Relaxed structures from a DFT study of CH3CH(CH3)CH3 adsorbed on Mo/N-terminated β-Mo2N(001)

They can include metastable forms and reference structures, such as a clean host or a free molecule. Learned potentials proposed many of the starting structures, and made any amorphous part.

A slab (C4H10Mo72N36), relaxed in rev-vdW-DF2 with the first 72 atoms held:
122
Lattice="12.0037 0 0 -3.0009 9.0027 0 0 0 27.5" pbc="T T F"
Mo 1.511 1.5 6
Mo 7.512 1.5 6
Mo -1.49 4.501 6
Mo 4.511 4.501 6
Mo 1.51 7.502 6
Mo 7.512 7.502 6
N 0.01 0 6.094
N 6.012 0 6.094
N 3.011 3.001 6.094
N 9.013 3.001 6.094
N 0.01 6.002 6.094
N 6.012 6.002 6.094
Mo 4.511 1.5 6.189
Mo 10.513 1.5 6.189
Mo 1.511 4.501 6.189
Mo 7.512 4.501 6.189
Mo -1.49 7.502 6.189
Mo 4.511 7.502 6.189
Mo 3.011 0 7.997
Mo 9.013 0 7.997
Mo 0.01 3.001 7.997
Mo 6.012 3.001 7.997
Mo 3.011 6.002 7.997
Mo 9.013 6.002 7.997
N 1.511 1.5 8.091
N 7.512 1.5 8.091
N -1.49 4.501 8.091
N 4.511 4.501 8.091
N 1.51 7.502 8.091
N 7.512 7.502 8.091
Mo 0.01 0 8.185
Mo 6.012 0 8.185
Mo 3.011 3.001 8.185
Mo 9.013 3.001 8.185
Mo 0.01 6.002 8.185
Mo 6.012 6.002 8.185
Mo 4.511 1.5 9.993
Mo 10.513 1.5 9.993
Mo 1.511 4.501 9.993
Mo 7.512 4.501 9.993
Mo -1.49 7.502 9.993
Mo 4.511 7.502 9.993
N 3.011 0 10.088
N 9.013 0 10.088
N 0.01 3.001 10.088
N 6.012 3.001 10.088
N 3.011 6.002 10.088
N 9.013 6.002 10.088
Mo 1.511 1.5 10.182
Mo 7.512 1.5 10.182
Mo -1.49 4.501 10.182
Mo 4.511 4.501 10.182
Mo 1.51 7.502 10.182
Mo 7.512 7.502 10.182
Mo 0.01 0 11.99
Mo 6.012 0 11.99
Mo 3.011 3.001 11.99
Mo 9.013 3.001 11.99
Mo 0.01 6.002 11.99
Mo 6.012 6.002 11.99
N 4.511 1.5 12.084
N 10.513 1.5 12.084
N 1.511 4.501 12.084
N 7.512 4.501 12.084
N -1.49 7.502 12.084
N 4.511 7.502 12.084
Mo 3.011 0 12.178
Mo 9.013 0 12.178
Mo 0.01 3.001 12.178
Mo 6.012 3.001 12.178
Mo 3.011 6.002 12.178
Mo 9.013 6.002 12.178
N 0.011 -0.001 14.062
N 6.011 0.002 14.058
N 3.012 2.999 14.058
N 9.013 3.001 14.063
N 0.012 6.003 14.062
N 6.011 6.003 14.063
Mo 1.513 1.498 14.163
Mo 7.512 1.501 14.162
Mo -1.491 4.502 14.16
Mo 4.512 4.501 14.16
Mo 1.509 7.503 14.163
Mo 7.511 7.503 14.162
Mo 4.517 1.506 14.264
Mo 10.513 1.5 14.264
Mo 1.512 4.502 14.266
Mo 7.512 4.5 14.265
Mo -1.495 7.498 14.264
Mo 4.512 7.503 14.266
Mo 9.016 0.004 15.985
Mo 0.008 3.001 15.983
Mo 6.02 3.009 15.977
Mo 3.014 6.001 15.984
Mo 9.014 6.004 15.983
Mo 0.009 9.001 15.979
Mo 6.019 0 16.058
Mo 3.01 3.009 16.057
Mo 9.017 3.001 16.062
Mo 0.005 5.987 16.06
Mo 6.013 6.005 16.062
Mo 8.999 8.997 16.059
N 1.503 1.503 16.315
N 7.515 1.502 16.328
N -1.495 4.5 16.329
N 4.515 4.502 16.327
N 1.513 7.494 16.315
N 7.508 7.5 16.33
H 3.135 0.108 18.14
H 5.519 0.721 18.611
H 3.729 2.493 18.633
H 2.151 8.05 19.149
C 3.44 0.405 19.186
H 2.065 2.102 19.18
C 4.93 0.11 19.326
C 3.132 1.889 19.346
H -0.215 7.47 19.939
H -1.482 8.722 19.953
C -0.408 8.539 20.112
H 5.285 0.373 20.336
H 3.399 2.234 20.359
H -0.175 8.763 21.166

A slab (C4H10Mo72N36), relaxed in rev-vdW-DF2 with the first 72 atoms held:
122
Lattice="12.0037 0 0 -3.0009 9.0027 0 0 0 27.5" pbc="T T F"
Mo 1.511 1.5 6
Mo 7.512 1.5 6
Mo -1.49 4.501 6
Mo 4.511 4.501 6
Mo 1.51 7.502 6
Mo 7.512 7.502 6
N 0.01 0 6.094
N 6.012 0 6.094
N 3.011 3.001 6.094
N 9.013 3.001 6.094
N 0.01 6.002 6.094
N 6.012 6.002 6.094
Mo 4.511 1.5 6.189
Mo 10.513 1.5 6.189
Mo 1.511 4.501 6.189
Mo 7.512 4.501 6.189
Mo -1.49 7.502 6.189
Mo 4.511 7.502 6.189
Mo 3.011 0 7.997
Mo 9.013 0 7.997
Mo 0.01 3.001 7.997
Mo 6.012 3.001 7.997
Mo 3.011 6.002 7.997
Mo 9.013 6.002 7.997
N 1.511 1.5 8.091
N 7.512 1.5 8.091
N -1.49 4.501 8.091
N 4.511 4.501 8.091
N 1.51 7.502 8.091
N 7.512 7.502 8.091
Mo 0.01 0 8.185
Mo 6.012 0 8.185
Mo 3.011 3.001 8.185
Mo 9.013 3.001 8.185
Mo 0.01 6.002 8.185
Mo 6.012 6.002 8.185
Mo 4.511 1.5 9.993
Mo 10.513 1.5 9.993
Mo 1.511 4.501 9.993
Mo 7.512 4.501 9.993
Mo -1.49 7.502 9.993
Mo 4.511 7.502 9.993
N 3.011 0 10.088
N 9.013 0 10.088
N 0.01 3.001 10.088
N 6.012 3.001 10.088
N 3.011 6.002 10.088
N 9.013 6.002 10.088
Mo 1.511 1.5 10.182
Mo 7.512 1.5 10.182
Mo -1.49 4.501 10.182
Mo 4.511 4.501 10.182
Mo 1.51 7.502 10.182
Mo 7.512 7.502 10.182
Mo 0.01 0 11.99
Mo 6.012 0 11.99
Mo 3.011 3.001 11.99
Mo 9.013 3.001 11.99
Mo 0.01 6.002 11.99
Mo 6.012 6.002 11.99
N 4.511 1.5 12.084
N 10.513 1.5 12.084
N 1.511 4.501 12.084
N 7.512 4.501 12.084
N -1.49 7.502 12.084
N 4.511 7.502 12.084
Mo 3.011 0 12.178
Mo 9.013 0 12.178
Mo 0.01 3.001 12.178
Mo 6.012 3.001 12.178
Mo 3.011 6.002 12.178
Mo 9.013 6.002 12.178
N 6.012 0 14.062
N 3.01 3.002 14.064
N 9.015 3.002 14.063
N 0.009 6.004 14.059
N 6.013 6.001 14.061
N -2.99 9.001 14.058
Mo 1.51 1.5 14.16
Mo 7.512 1.501 14.16
Mo -1.492 4.502 14.164
Mo 4.51 4.502 14.162
Mo 1.51 7.503 14.161
Mo 7.514 7.5 14.161
Mo 4.511 1.5 14.265
Mo 10.515 1.502 14.266
Mo 1.511 4.502 14.266
Mo 7.508 4.497 14.264
Mo -1.485 7.507 14.264
Mo 4.511 7.503 14.264
Mo 3.02 0.009 15.977
Mo 9.01 0.001 15.982
Mo 0.013 3.001 15.984
Mo 6.013 3.003 15.983
Mo 3.013 6.005 15.985
Mo 9.011 6.001 15.978
Mo 0.009 0.007 16.058
Mo 6.016 0 16.062
Mo 3.012 3.004 16.062
Mo 9.007 2.987 16.06
Mo 0.017 6.002 16.057
Mo 5.998 5.995 16.059
N 1.514 1.502 16.327
N 7.507 1.499 16.329
N -1.489 4.495 16.318
N 4.507 4.499 16.331
N 1.513 7.503 16.328
N 7.503 7.505 16.311
H 9.119 6.139 18.143
H -0.507 6.765 18.64
H -2.295 8.536 18.578
H 8.035 8.163 19.117
H -0.887 5.105 19.206
C 9.408 6.464 19.185
C 9.099 7.953 19.301
C -1.11 6.172 19.356
H 7.472 5.804 19.94
H 8.737 4.55 19.983
C 8.542 5.624 20.121
H -2.649 8.327 20.306
H -0.773 6.454 20.368
H 8.759 5.878 21.172

A slab (C4H10Mo72N36), relaxed in rev-vdW-DF2 with the first 72 atoms held:
122
Lattice="12.0037 0 0 -3.0009 9.0027 0 0 0 27.5" pbc="T T F"
Mo 1.511 1.5 6
Mo 7.512 1.5 6
Mo -1.49 4.501 6
Mo 4.511 4.501 6
Mo 1.51 7.502 6
Mo 7.512 7.502 6
N 0.01 0 6.094
N 6.012 0 6.094
N 3.011 3.001 6.094
N 9.013 3.001 6.094
N 0.01 6.002 6.094
N 6.012 6.002 6.094
Mo 4.511 1.5 6.189
Mo 10.513 1.5 6.189
Mo 1.511 4.501 6.189
Mo 7.512 4.501 6.189
Mo -1.49 7.502 6.189
Mo 4.511 7.502 6.189
Mo 3.011 0 7.997
Mo 9.013 0 7.997
Mo 0.01 3.001 7.997
Mo 6.012 3.001 7.997
Mo 3.011 6.002 7.997
Mo 9.013 6.002 7.997
N 1.511 1.5 8.091
N 7.512 1.5 8.091
N -1.49 4.501 8.091
N 4.511 4.501 8.091
N 1.51 7.502 8.091
N 7.512 7.502 8.091
Mo 0.01 0 8.185
Mo 6.012 0 8.185
Mo 3.011 3.001 8.185
Mo 9.013 3.001 8.185
Mo 0.01 6.002 8.185
Mo 6.012 6.002 8.185
Mo 4.511 1.5 9.993
Mo 10.513 1.5 9.993
Mo 1.511 4.501 9.993
Mo 7.512 4.501 9.993
Mo -1.49 7.502 9.993
Mo 4.511 7.502 9.993
N 3.011 0 10.088
N 9.013 0 10.088
N 0.01 3.001 10.088
N 6.012 3.001 10.088
N 3.011 6.002 10.088
N 9.013 6.002 10.088
Mo 1.511 1.5 10.182
Mo 7.512 1.5 10.182
Mo -1.49 4.501 10.182
Mo 4.511 4.501 10.182
Mo 1.51 7.502 10.182
Mo 7.512 7.502 10.182
Mo 0.01 0 11.99
Mo 6.012 0 11.99
Mo 3.011 3.001 11.99
Mo 9.013 3.001 11.99
Mo 0.01 6.002 11.99
Mo 6.012 6.002 11.99
N 4.511 1.5 12.084
N 10.513 1.5 12.084
N 1.511 4.501 12.084
N 7.512 4.501 12.084
N -1.49 7.502 12.084
N 4.511 7.502 12.084
Mo 3.011 0 12.178
Mo 9.013 0 12.178
Mo 0.01 3.001 12.178
Mo 6.012 3.001 12.178
Mo 3.011 6.002 12.178
Mo 9.013 6.002 12.178
N 0.012 0.001 14.062
N 6.011 0.001 14.063
N 3.01 3.003 14.059
N 9.014 3 14.062
N 0.011 6 14.058
N 6.012 6.002 14.063
Mo 1.509 1.501 14.163
Mo 7.511 1.501 14.162
Mo -1.488 4.499 14.162
Mo 4.511 4.502 14.162
Mo 1.511 7.502 14.16
Mo 7.512 7.503 14.16
Mo 4.512 1.501 14.266
Mo 10.509 1.496 14.264
Mo 1.516 4.506 14.264
Mo 7.512 4.502 14.264
Mo -1.489 7.503 14.266
Mo 4.511 7.502 14.265
Mo 3.013 -0.001 15.984
Mo 9.014 0.002 15.983
Mo 0.009 3 15.979
Mo 6.014 3.004 15.985
Mo 3.019 6.009 15.978
Mo 9.01 6.002 15.983
Mo 6.013 0.003 16.062
Mo 3.018 3 16.057
Mo 8.999 2.995 16.059
Mo 0.009 6.01 16.058
Mo 6.015 6.001 16.062
Mo -2.996 8.989 16.06
N 1.513 1.493 16.316
N 7.508 1.498 16.331
N -1.498 4.504 16.314
N 4.514 4.502 16.328
N 1.514 7.503 16.327
N 7.507 7.501 16.328
H 0.114 3.113 18.138
H 0.714 5.493 18.642
H 2.493 3.706 18.655
H 2.101 2.036 19.183
C 0.401 3.407 19.19
H -0.961 5.114 19.162
C 0.101 4.894 19.345
C 1.885 3.101 19.358
H -0.284 1.474 19.929
H 10.463 2.737 19.919
C -0.472 2.546 20.099
H 2.221 3.358 20.375
H 0.354 5.237 20.362
H -0.258 2.768 21.157

A slab (C4H10Mo72N36), relaxed in rev-vdW-DF2 with the first 72 atoms held:
122
Lattice="12.0037 0 0 -3.0009 9.0027 0 0 0 27.5" pbc="T T F"
Mo 1.511 1.5 6
Mo 7.512 1.5 6
Mo -1.49 4.501 6
Mo 4.511 4.501 6
Mo 1.51 7.502 6
Mo 7.512 7.502 6
N 0.01 0 6.094
N 6.012 0 6.094
N 3.011 3.001 6.094
N 9.013 3.001 6.094
N 0.01 6.002 6.094
N 6.012 6.002 6.094
Mo 4.511 1.5 6.189
Mo 10.513 1.5 6.189
Mo 1.511 4.501 6.189
Mo 7.512 4.501 6.189
Mo -1.49 7.502 6.189
Mo 4.511 7.502 6.189
Mo 3.011 0 7.997
Mo 9.013 0 7.997
Mo 0.01 3.001 7.997
Mo 6.012 3.001 7.997
Mo 3.011 6.002 7.997
Mo 9.013 6.002 7.997
N 1.511 1.5 8.091
N 7.512 1.5 8.091
N -1.49 4.501 8.091
N 4.511 4.501 8.091
N 1.51 7.502 8.091
N 7.512 7.502 8.091
Mo 0.01 0 8.185
Mo 6.012 0 8.185
Mo 3.011 3.001 8.185
Mo 9.013 3.001 8.185
Mo 0.01 6.002 8.185
Mo 6.012 6.002 8.185
Mo 4.511 1.5 9.993
Mo 10.513 1.5 9.993
Mo 1.511 4.501 9.993
Mo 7.512 4.501 9.993
Mo -1.49 7.502 9.993
Mo 4.511 7.502 9.993
N 3.011 0 10.088
N 9.013 0 10.088
N 0.01 3.001 10.088
N 6.012 3.001 10.088
N 3.011 6.002 10.088
N 9.013 6.002 10.088
Mo 1.511 1.5 10.182
Mo 7.512 1.5 10.182
Mo -1.49 4.501 10.182
Mo 4.511 4.501 10.182
Mo 1.51 7.502 10.182
Mo 7.512 7.502 10.182
Mo 0.01 0 11.99
Mo 6.012 0 11.99
Mo 3.011 3.001 11.99
Mo 9.013 3.001 11.99
Mo 0.01 6.002 11.99
Mo 6.012 6.002 11.99
N 4.511 1.5 12.084
N 10.513 1.5 12.084
N 1.511 4.501 12.084
N 7.512 4.501 12.084
N -1.49 7.502 12.084
N 4.511 7.502 12.084
Mo 3.011 0 12.178
Mo 9.013 0 12.178
Mo 0.01 3.001 12.178
Mo 6.012 3.001 12.178
Mo 3.011 6.002 12.178
Mo 9.013 6.002 12.178
N 6.01 -0.001 14.062
N 3.01 3.002 14.059
N 9.012 3.001 14.063
N 0.011 6 14.059
N 6.01 6.003 14.062
N -2.99 9.002 14.063
Mo 1.51 1.501 14.16
Mo 7.512 1.5 14.16
Mo -1.49 4.501 14.162
Mo 4.509 4.504 14.163
Mo 1.512 7.502 14.163
Mo 7.513 7.502 14.162
Mo 4.51 1.5 14.265
Mo 10.514 1.501 14.265
Mo 1.505 4.496 14.264
Mo 7.512 4.501 14.264
Mo -1.491 7.501 14.266
Mo 4.516 7.507 14.264
Mo 3.008 0.001 15.984
Mo 0.002 2.994 15.978
Mo 6.014 3.001 15.983
Mo 3.011 6.003 15.979
Mo 9.01 5.999 15.985
Mo 6.01 9.001 15.983
Mo 6.017 0.015 16.06
Mo 3.013 2.993 16.057
Mo 9.01 3.001 16.062
Mo 0.003 6.002 16.057
Mo 6.025 6.008 16.059
Mo -2.992 9 16.062
N 1.507 1.501 16.327
N 7.517 1.502 16.328
N -1.493 4.501 16.328
N 4.519 4.499 16.314
N 1.508 7.511 16.315
N 7.516 7.505 16.33
H 2.906 5.91 18.133
H 2.316 3.533 18.667
H 0.529 5.312 18.656
H 3.99 3.928 19.177
C 2.619 5.627 19.189
H 0.912 6.989 19.167
C 2.927 4.144 19.361
C 1.133 5.928 19.352
H 4.556 6.317 19.911
H 3.293 7.573 19.903
C 3.486 6.505 20.087
H 2.68 3.813 20.383
H 0.798 5.679 20.373
H 3.272 6.296 21.148

A slab (C4H10Mo72N36), relaxed in rev-vdW-DF2 with the first 72 atoms held:
122
Lattice="12.0037 0 0 -3.0009 9.0027 0 0 0 27.5" pbc="T T F"
Mo 1.511 1.5 6
Mo 7.512 1.5 6
Mo -1.49 4.501 6
Mo 4.511 4.501 6
Mo 1.51 7.502 6
Mo 7.512 7.502 6
N 0.01 0 6.094
N 6.012 0 6.094
N 3.011 3.001 6.094
N 9.013 3.001 6.094
N 0.01 6.002 6.094
N 6.012 6.002 6.094
Mo 4.511 1.5 6.189
Mo 10.513 1.5 6.189
Mo 1.511 4.501 6.189
Mo 7.512 4.501 6.189
Mo -1.49 7.502 6.189
Mo 4.511 7.502 6.189
Mo 3.011 0 7.997
Mo 9.013 0 7.997
Mo 0.01 3.001 7.997
Mo 6.012 3.001 7.997
Mo 3.011 6.002 7.997
Mo 9.013 6.002 7.997
N 1.511 1.5 8.091
N 7.512 1.5 8.091
N -1.49 4.501 8.091
N 4.511 4.501 8.091
N 1.51 7.502 8.091
N 7.512 7.502 8.091
Mo 0.01 0 8.185
Mo 6.012 0 8.185
Mo 3.011 3.001 8.185
Mo 9.013 3.001 8.185
Mo 0.01 6.002 8.185
Mo 6.012 6.002 8.185
Mo 4.511 1.5 9.993
Mo 10.513 1.5 9.993
Mo 1.511 4.501 9.993
Mo 7.512 4.501 9.993
Mo -1.49 7.502 9.993
Mo 4.511 7.502 9.993
N 3.011 0 10.088
N 9.013 0 10.088
N 0.01 3.001 10.088
N 6.012 3.001 10.088
N 3.011 6.002 10.088
N 9.013 6.002 10.088
Mo 1.511 1.5 10.182
Mo 7.512 1.5 10.182
Mo -1.49 4.501 10.182
Mo 4.511 4.501 10.182
Mo 1.51 7.502 10.182
Mo 7.512 7.502 10.182
Mo 0.01 0 11.99
Mo 6.012 0 11.99
Mo 3.011 3.001 11.99
Mo 9.013 3.001 11.99
Mo 0.01 6.002 11.99
Mo 6.012 6.002 11.99
N 4.511 1.5 12.084
N 10.513 1.5 12.084
N 1.511 4.501 12.084
N 7.512 4.501 12.084
N -1.49 7.502 12.084
N 4.511 7.502 12.084
Mo 3.011 0 12.178
Mo 9.013 0 12.178
Mo 0.01 3.001 12.178
Mo 6.012 3.001 12.178
Mo 3.011 6.002 12.178
Mo 9.013 6.002 12.178
N 0.009 0.001 14.063
N 6.013 0.001 14.062
N 3.012 3 14.062
N 9.012 3.003 14.058
N 0.01 6.002 14.063
N 6.012 6 14.059
Mo 1.509 1.501 14.162
Mo 7.511 1.501 14.162
Mo -1.491 4.502 14.162
Mo 4.514 4.499 14.164
Mo 1.51 7.503 14.16
Mo 7.513 7.502 14.16
Mo 4.507 1.496 14.264
Mo 10.514 1.502 14.266
Mo 1.51 4.501 14.265
Mo 7.517 4.506 14.264
Mo -1.491 7.501 14.265
Mo 4.513 7.503 14.265
Mo 3.012 0.002 15.983
Mo 0.013 3.004 15.985
Mo 6.012 2.999 15.979
Mo 3.009 6.002 15.983
Mo 9.02 6.009 15.978
Mo 6.014 9.001 15.983
Mo 0.01 0.002 16.062
Mo 2.998 2.995 16.059
Mo 9.019 3.001 16.058
Mo 0.014 6.002 16.062
Mo 6.01 6.01 16.057
Mo 3.005 8.987 16.059
N 1.506 1.498 16.33
N 7.515 1.492 16.313
N -1.488 4.502 16.328
N 4.505 4.503 16.317
N 1.506 7.5 16.329
N 7.516 7.502 16.328
H 6.138 3.078 18.14
H 8.514 3.705 18.625
H 6.698 5.455 18.703
H 8.169 2.014 19.124
C 6.44 3.347 19.195
H 5.041 5.023 19.234
C 7.934 3.07 19.325
C 6.11 4.822 19.397
H 5.816 1.378 19.89
H 4.531 2.611 19.944
C 5.607 2.439 20.095
H 8.286 3.313 20.341
H 6.369 5.138 20.421
H 5.84 2.634 21.155
